Relaxed structures: Cmcm YGe3(010) on Fm-3m Ni(100)

2 cells of YGe3(010) on 5 of Ni(100), with [10-1] along [01-3]; the film is strained by −0.2% and −3.0% in the plane and +1.2% along its normal. The learned potential PET-MAD placed the film on the substrate, for up to three pairs of terminations. DFT then relaxed up to 6 Å on each side of the interface, with the rest of the substrate held and the rest of the film rigid, and the same atoms of each slab alone.

The interface (24 Ge, 35 Ni and 8 Y atoms), relaxed in r2SCAN+rVV10:
67
Lattice="2.4529 4.9059 0 -4.9059 2.4529 0 0 0 44.8" pbc="T T F"
Ni 0 0 6.821
Ni -2.453 2.453 6.821
Ni 0 2.453 6.821
Ni -2.453 4.906 6.821
Ni 0 4.906 6.821
Ni -1.226 1.226 8.556
Ni -3.679 3.679 8.556
Ni -1.226 3.679 8.556
Ni 1.227 3.679 8.556
Ni -1.226 6.132 8.556
Ni 0 0 10.29
Ni -2.453 2.453 10.29
Ni 0 2.453 10.29
Ni -2.453 4.906 10.29
Ni 0 4.906 10.29
Ni -1.226 1.226 12.025
Ni -3.679 3.679 12.025
Ni -1.226 3.679 12.025
Ni 1.227 3.679 12.025
Ni -1.226 6.132 12.025
Ni -2.453 2.451 13.734
Ni 0.001 0.003 13.754
Ni 0 2.446 13.754
Ni -2.449 4.904 13.753
Ni -0.004 4.904 13.753
Ni -1.25 1.232 15.466
Ni -3.655 3.668 15.466
Ni -1.235 3.652 15.463
Ni 1.227 3.676 15.454
Ni -1.218 6.153 15.463
Ni -0.03 0.024 17.183
Ni 0.031 2.42 17.182
Ni -2.422 4.934 17.179
Ni -0.031 4.869 17.18
Ni -2.452 2.448 17.407
Ge -1.352 0.854 19.004
Ge -0.86 3.548 19.01
Ge -3.552 4.038 19.003
Ge -1.591 6.251 19.009
Y 1.228 3.668 21.318
Y -2.452 2.443 21.351
Ge 0.001 1.216 22.376
Ge -1.225 4.895 22.363
Ge -0.612 3.056 23.936
Ge -1.839 6.736 23.936
Y -3.064 4.281 24.952
Y 0.615 5.508 24.952
Ge 0 1.217 27.22
Ge -2.451 2.439 27.246
Ge 1.228 3.666 27.246
Ge -1.227 4.896 27.22
Ge 0.003 1.213 29.693
Ge -2.453 2.445 29.718
Ge 1.226 3.671 29.718
Ge -1.224 4.892 29.693
Y -0.61 3.053 31.987
Y -1.837 6.732 31.987
Ge -3.064 4.281 33
Ge 0.615 5.508 33
Ge -2.45 2.443 34.579
Ge 1.229 3.67 34.579
Y 0.003 1.214 35.553
Y -1.224 4.893 35.553
Ge -0.591 3.062 38.03
Ge -3.063 4.277 38.021
Ge 0.617 5.504 38.021
Ge -1.818 6.741 38.03

The strained slab of Cmcm YGe3(010) alone (24 Ge and 8 Y atoms), relaxed in r2SCAN+rVV10:
32
Lattice="2.4529 4.9059 0 -4.9059 2.4529 0 0 0 33.6" pbc="T T F"
Ge -0.614 3.064 7.218
Ge -3.038 4.302 7.206
Ge 0.661 5.529 7.209
Ge -1.85 6.757 7.218
Y -2.454 2.449 9.664
Y 1.225 3.675 9.668
Ge -0.001 1.222 10.69
Ge -1.228 4.902 10.69
Ge -0.611 3.061 12.268
Ge -1.837 6.74 12.268
Y -3.063 4.286 13.283
Y 0.616 5.513 13.283
Ge 0.001 1.222 15.552
Ge -2.45 2.444 15.578
Ge 1.23 3.671 15.578
Ge -1.225 4.901 15.552
Ge 0.004 1.218 18.024
Ge -2.452 2.45 18.05
Ge 1.228 3.676 18.05
Ge -1.222 4.897 18.024
Y -0.609 3.058 20.319
Y -1.835 6.737 20.319
Ge -3.063 4.286 21.332
Ge 0.617 5.512 21.332
Ge -2.449 2.448 22.911
Ge 1.231 3.674 22.911
Y 0.004 1.219 23.885
Y -1.222 4.898 23.885
Ge -0.59 3.067 26.361
Ge -3.061 4.282 26.353
Ge 0.618 5.509 26.353
Ge -1.816 6.746 26.361

The interface (24 Ge, 35 Ni and 8 Y atoms), relaxed in r2SCAN+rVV10:
67
Lattice="2.4529 4.9059 0 -4.9059 2.4529 0 0 0 44.8" pbc="T T F"
Ni 0 0 7.062
Ni -2.453 2.453 7.062
Ni 0 2.453 7.062
Ni -2.453 4.906 7.062
Ni 0 4.906 7.062
Ni -1.226 1.226 8.797
Ni -3.679 3.679 8.797
Ni -1.226 3.679 8.797
Ni 1.227 3.679 8.797
Ni -1.226 6.132 8.797
Ni 0 0 10.531
Ni -2.453 2.453 10.531
Ni 0 2.453 10.531
Ni -2.453 4.906 10.531
Ni 0 4.906 10.531
Ni -1.226 1.226 12.266
Ni -3.679 3.679 12.266
Ni -1.226 3.679 12.266
Ni 1.227 3.679 12.266
Ni -1.226 6.132 12.266
Ni -2.45 2.453 13.99
Ni -0.002 2.452 13.99
Ni -2.453 4.908 13.99
Ni 0 4.906 13.978
Ni -2.452 7.356 13.99
Ni -1.24 1.204 15.697
Ni -3.679 3.679 15.68
Ni -1.212 3.701 15.697
Ni 1.208 3.692 15.699
Ni -1.207 6.118 15.698
Ni -0.02 2.424 17.419
Ni -2.433 2.48 17.418
Ni -2.475 4.924 17.431
Ni -2.428 7.34 17.43
Ni 0.001 4.905 17.742
Ge -0.889 1.152 19.166
Ge 1.143 3.342 19.153
Ge -1.562 3.75 19.165
Ge -1.141 6.466 19.152
Ge -0.688 0.843 21.642
Ge -3.348 1.741 21.614
Ge 0.9 3.157 21.615
Ge -1.76 4.058 21.641
Y -3.676 3.675 23.909
Y 0.004 4.901 23.909
Ge -1.223 2.45 24.922
Ge -2.45 6.13 24.922
Ge -0.611 0.612 26.503
Ge -1.838 4.291 26.503
Y -3.063 1.837 27.519
Y 0.616 3.063 27.519
Ge -1.226 2.452 29.787
Ge -3.677 3.674 29.814
Ge 0.003 4.901 29.814
Ge -2.452 6.131 29.787
Ge -1.223 2.448 32.26
Ge -3.679 3.68 32.285
Ge 0.001 4.907 32.285
Ge -2.449 6.127 32.26
Y -0.608 0.609 34.537
Y -1.835 4.289 34.537
Ge -3.062 1.838 35.533
Ge 0.618 3.064 35.533
Ge -3.676 3.676 37.218
Ge 0.003 4.903 37.218
Y -1.223 2.452 37.841
Y -2.45 6.131 37.841

The strained slab of Cmcm YGe3(010) alone (24 Ge and 8 Y atoms), relaxed in r2SCAN+rVV10:
32
Lattice="2.4529 4.9059 0 -4.9059 2.4529 0 0 0 32" pbc="T T F"
Ge -0.602 0.6 6.649
Ge -3.055 1.826 6.604
Ge 0.624 3.053 6.604
Ge -1.829 4.279 6.649
Ge -0.601 0.6 9.147
Ge -3.054 1.827 9.091
Ge 0.626 3.054 9.091
Ge -1.827 4.279 9.147
Y -3.667 3.667 11.434
Y 0.013 4.894 11.434
Ge -1.214 2.442 12.447
Ge -2.441 6.122 12.447
Ge -0.602 0.604 14.028
Ge -1.829 4.284 14.028
Y -3.054 1.829 15.044
Y 0.625 3.056 15.044
Ge -1.217 2.445 17.312
Ge -3.668 3.667 17.339
Ge 0.012 4.893 17.339
Ge -2.443 6.124 17.312
Ge -1.214 2.44 19.785
Ge -3.67 3.672 19.81
Ge 0.01 4.899 19.81
Ge -2.44 6.12 19.785
Y -0.599 0.602 22.062
Y -1.826 4.281 22.062
Ge -3.053 1.83 23.058
Ge 0.627 3.057 23.058
Ge -3.667 3.669 24.743
Ge 0.012 4.895 24.743
Y -1.214 2.444 25.366
Y -2.441 6.124 25.366
